Relaxed surfaces of AgCrSnSe2S2 (Imm2)

Miller indices refer to the conventional cell with roughly a = 7.6 Å, b = 7.8 Å, c = 10.8 Å. A slab's termination, or an adsorbate's site, needn't be the most stable one. Unless it was free, the lattice is the bulk crystal's, which may come from another functional.

A (011) slab (8 Ag, 8 Cr, 16 S, 16 Se and 8 Sn atoms), relaxed in r2SCAN with the first 22 atoms held:
56
Lattice="7.5121 0 0 0 13.2118 0 0 0 26.2312" pbc="T T F"
Se 3.756 2.243 10.993
Se 0 8.849 10.993
S 0 2.139 11.062
S 1.978 5.816 11.137
S 5.534 5.816 11.137
S 3.756 8.745 11.062
S 1.778 12.422 11.137
S 5.734 12.422 11.137
Ag 0 4.462 12.118
Ag 3.756 11.068 12.118
Sn 0 0.208 12.754
Sn 3.756 6.814 12.754
Ag 3.756 2.586 13.478
Ag 0 9.191 13.478
Se 1.837 1.204 14.479
Se 5.675 1.204 14.479
Se 1.919 7.81 14.479
Se 5.593 7.81 14.479
Se 3.756 4.84 14.577
Se 0 11.446 14.577
S 0 4.742 14.654
S 3.756 11.348 14.654
Se 3.756 0.609 8.148
Se 0 7.215 8.148
Se 1.824 3.254 8.164
Se 5.688 3.254 8.164
Se 1.932 9.86 8.164
Se 5.58 9.86 8.164
S 0 0.205 8.395
S 3.756 6.811 8.395
Ag 0 4.801 9.199
Ag 3.756 11.407 9.199
Sn 3.756 4.554 9.56
Sn 0 11.16 9.56
Cr 1.804 1.211 9.688
Cr 5.708 1.211 9.688
Cr 1.952 7.817 9.688
Cr 5.56 7.817 9.688
Sn 0 2.485 15.971
Cr 1.84 5.761 15.972
Cr 5.672 5.761 15.972
Sn 3.756 9.091 15.971
Cr 1.916 12.367 15.972
Cr 5.596 12.367 15.972
S 3.756 0.077 17.27
S 0 6.683 17.27
Se 0 0.197 17.399
S 1.741 3.797 17.408
S 5.771 3.797 17.408
Se 3.756 6.803 17.399
S 2.015 10.403 17.408
S 5.497 10.403 17.408
Ag 3.756 2.452 17.61
Ag 0 9.058 17.61
Sn 0 4.825 19.021
Sn 3.756 11.431 19.021

A (110) slab (8 Ag, 8 Cr, 16 S, 16 Se and 8 Sn atoms), relaxed in r2SCAN:
56
Lattice="10.6979 0 0 0 10.7952 0 0 0 25.1899" pbc="T T F"
Se 4.074 1.491 8.227
Se 1.678 3.837 8.21
Se 9.341 6.855 8.236
Se 7.064 9.32 8.168
Ag 7.113 1.517 8.317
S 1.209 9.456 8.579
S 6.528 3.955 8.664
S 9.539 0.952 8.81
Sn 1.501 1.289 8.794
Cr 4.114 3.953 8.848
S 4.256 6.374 8.799
Sn 6.797 6.759 8.818
Cr 9.488 9.33 8.818
Ag 10.657 5.165 9.633
Ag 5.347 10.589 9.702
Sn 1.474 9.199 11.108
S 9.585 9.429 11.139
Sn 6.81 3.821 11.24
S 4.226 4.047 11.168
Se 1.623 6.503 11.221
Cr 4.185 6.483 11.234
S 1.277 1.048 11.263
Cr 9.519 1.075 11.261
S 6.632 6.457 11.292
Se 6.962 1.111 11.357
Se 9.472 3.643 11.387
Se 4.137 9.048 11.363
Ag 2.956 2.426 12.588
Ag 8.305 7.86 12.605
Se 9.486 1.238 13.829
Se 4.123 6.642 13.806
Se 1.613 9.174 13.835
S 1.283 3.828 13.901
Cr 4.17 9.211 13.931
S 6.626 9.238 13.929
Se 6.972 3.783 13.972
Cr 9.534 3.803 13.958
S 9.575 6.239 14.025
Sn 1.461 6.465 13.953
S 4.236 0.857 14.054
Sn 6.823 1.087 14.084
Ag 10.697 10.491 15.49
Ag 5.308 5.121 15.56
Cr 9.463 6.333 16.345
Cr 4.139 0.956 16.374
Sn 1.448 3.526 16.374
S 9.605 3.912 16.394
Sn 6.85 8.997 16.399
S 4.19 9.334 16.383
S 1.179 6.33 16.529
S 6.558 0.83 16.614
Ag 1.764 8.769 16.875
Se 1.715 0.966 17.024
Se 3.992 3.431 16.957
Se 7.027 6.449 16.983
Se 9.423 8.795 16.965

A (011) slab (8 Ag, 8 Cr, 16 S, 16 Se and 8 Sn atoms, net moment 1.4 μB), relaxed in r2SCAN with the first 22 atoms held:
56
Lattice="7.5121 0 0 0 13.2118 0 0 0 26.9553" pbc="T T F"
Se 0 4.299 11.717
Se 3.756 10.905 11.717
S 3.756 4.196 11.786
S 0 10.801 11.786
S 1.978 1.267 11.861
S 5.534 1.267 11.861
S 1.778 7.872 11.861
S 5.734 7.872 11.861
Ag 3.756 6.518 12.842
Ag 0 13.124 12.842
Sn 3.756 2.265 13.478
Sn 0 8.871 13.478
Ag 0 4.642 14.202
Ag 3.756 11.248 14.202
Se 1.919 3.26 15.203
Se 5.593 3.26 15.203
Se 1.837 9.866 15.203
Se 5.675 9.866 15.203
Se 3.756 0.29 15.301
Se 0 6.896 15.301
S 0 0.192 15.378
S 3.756 6.798 15.378
Sn 0 4.333 7.178
Ag 3.756 6.964 8.582
Se 3.756 9.411 8.803
Se 1.839 11.848 8.846
Se 5.673 11.848 8.846
Se 1.841 5.337 8.892
Se 5.671 5.337 8.892
Se 0 2.348 8.987
S 3.756 2.253 9.107
S 0 8.856 9.105
Ag 0 13.17 10.039
Sn 3.756 13.203 10.282
Cr 1.961 3.246 10.416
Cr 5.552 3.246 10.416
Sn 0 6.688 10.419
Cr 1.802 9.875 10.406
Cr 5.71 9.875 10.406
Cr 1.79 1.186 16.747
Cr 5.722 1.186 16.747
Sn 3.756 4.546 16.716
Cr 1.924 7.825 16.686
Cr 5.588 7.825 16.686
Sn 0 11.22 16.825
S 0 2.153 17.838
S 3.756 8.753 17.982
Ag 3.756 11.175 17.994
Se 3.756 2.256 18.122
S 2.012 5.865 18.134
S 5.5 5.865 18.134
Se 0 8.85 18.114
S 1.758 12.514 18.125
S 5.754 12.514 18.125
Ag 0 4.494 18.246
Sn 3.756 6.906 19.757

A (001) slab (4 Ag, 4 Cr, 8 S, 8 Se and 4 Sn atoms), relaxed in r2SCAN with the first 13 atoms held:
28
Lattice="7.5121 0 0 0 7.7528 0 0 0 23.7725" pbc="T T F"
S 1.978 3.876 10.877
S 5.534 3.876 10.877
Sn 3.756 1.981 11.017
Sn 3.756 5.772 11.017
Se 1.919 0 11.223
Se 5.593 0 11.223
Ag 0 3.876 12.549
Se 3.756 1.663 13.686
Se 3.756 6.089 13.686
Cr 1.811 0 13.776
Cr 5.701 0 13.776
S 0 1.659 13.81
S 0 6.094 13.81
Ag 3.756 0 8.006
Se 0 2.276 8.123
Se 0 5.477 8.123
S 3.756 2.313 8.428
S 3.756 5.44 8.428
Cr 1.82 3.876 8.559
Cr 5.692 3.876 8.559
Ag 0 0 9.347
Ag 3.756 3.876 15.109
Sn 0 1.951 16.241
Sn 0 5.802 16.241
S 1.75 0 16.268
S 5.762 0 16.268
Se 1.771 3.876 16.832
Se 5.741 3.876 16.832

A (121) slab (16 Ag, 16 Cr, 32 S, 32 Se and 16 Sn atoms), relaxed in r2SCAN with the first 48 atoms held:
112
Lattice="13.072 0 0 4.438 14.5357 0 0 0 28.7598" pbc="T T F"
Ag 4.607 2.483 11.723
Ag 6.826 9.751 11.723
Se 3.379 6.817 11.839
Se 5.598 14.084 11.839
S 2.101 3.04 12.074
S 4.32 10.308 12.074
Se 8.955 3.167 12.154
Se 11.174 10.435 12.154
Se 9.915 6.523 12.304
Se 12.134 13.791 12.304
Cr 11.106 4.334 12.889
Cr 13.325 11.601 12.889
S 12.175 2.212 13.512
S 14.394 9.48 13.512
S 13.13 5.502 13.626
S 15.349 12.769 13.626
Se 6.843 5.711 13.758
Se 9.062 12.979 13.758
S 5.639 1.914 13.985
S 7.858 9.182 13.985
Ag 4.344 6.21 14.073
Ag 6.563 13.478 14.073
Sn 1.194 3.328 14.496
Sn 3.413 10.596 14.496
Sn 7.73 3.282 14.569
Cr 8.87 7.026 14.587
Sn 9.949 10.55 14.569
Cr 11.089 14.294 14.587
Ag 11.143 0.416 15.002
Ag 13.362 7.684 15.002
Se 9.915 4.749 15.118
Se 12.134 12.017 15.118
S 8.637 0.972 15.353
Se 2.419 1.1 15.433
S 10.856 8.24 15.353
Se 4.638 8.368 15.433
Se 3.379 4.456 15.583
Se 5.598 11.724 15.583
Cr 4.57 2.266 16.168
Cr 6.789 9.534 16.168
S 5.639 0.144 16.791
S 7.858 7.412 16.791
S 6.594 3.434 16.905
S 8.813 10.702 16.905
Se 13.379 3.644 17.037
Se 15.598 10.911 17.037
S 14.394 7.114 17.264
S 16.613 14.382 17.264
Se 4.549 2.638 7.249
Se 6.768 9.906 7.249
S 5.606 6.026 7.49
S 7.825 13.294 7.49
Sn 5.338 0.245 8.216
Sn 7.557 7.513 8.216
Se 7.582 1.61 8.336
Cr 6.472 3.909 8.277
Se 9.801 8.878 8.336
Cr 8.691 11.177 8.277
S 8.543 5.095 8.792
Se 2.388 5.227 8.814
S 10.762 12.363 8.792
Se 4.607 12.495 8.814
Se 0.876 1.172 8.97
Se 3.095 8.44 8.97
Ag 2.9 2.743 9.229
Ag 5.119 10.011 9.229
Cr 4.449 6.421 9.62
Cr 6.668 13.689 9.62
Se 11.202 0.551 10.349
Se 13.421 7.819 10.349
S 5.574 4.335 10.368
S 7.793 11.602 10.368
S 4.282 0.307 10.475
S 6.501 7.575 10.475
Ag 8.623 1.044 10.612
Ag 10.842 8.311 10.612
S 12.148 3.976 10.744
S 14.367 11.244 10.744
Sn 7.774 5.385 11.184
Sn 14.206 5.406 11.192
Sn 9.993 12.652 11.184
Sn 16.425 12.674 11.192
Cr 13.162 1.825 11.304
Cr 15.381 9.093 11.304
Ag 10.795 4.293 17.465
Ag 13.014 11.561 17.465
Sn 7.849 1.209 17.694
Ag 6.381 5.732 17.697
Sn 10.068 8.477 17.694
Ag 8.6 13 17.697
Sn 1.261 1.274 17.865
Cr 2.32 4.93 17.865
Sn 3.48 8.542 17.865
Cr 4.539 12.198 17.865
Se 3.443 2.677 18.525
Se 5.662 9.945 18.525
S 4.213 6.202 18.737
S 6.432 13.47 18.737
Se 9.796 2.397 19.032
Se 12.015 9.665 19.032
Se 10.995 6.425 19.086
Se 13.214 13.693 19.086
Cr 11.043 0.209 19.224
Cr 13.262 7.476 19.224
Ag 12.138 3.841 19.858
Ag 14.357 11.109 19.858
S 14.176 5.367 19.996
S 16.395 12.635 19.996
S 12.928 1.419 20.147
S 15.147 8.687 20.147
Sn 3.134 6.499 21.083
Sn 5.353 13.767 21.083
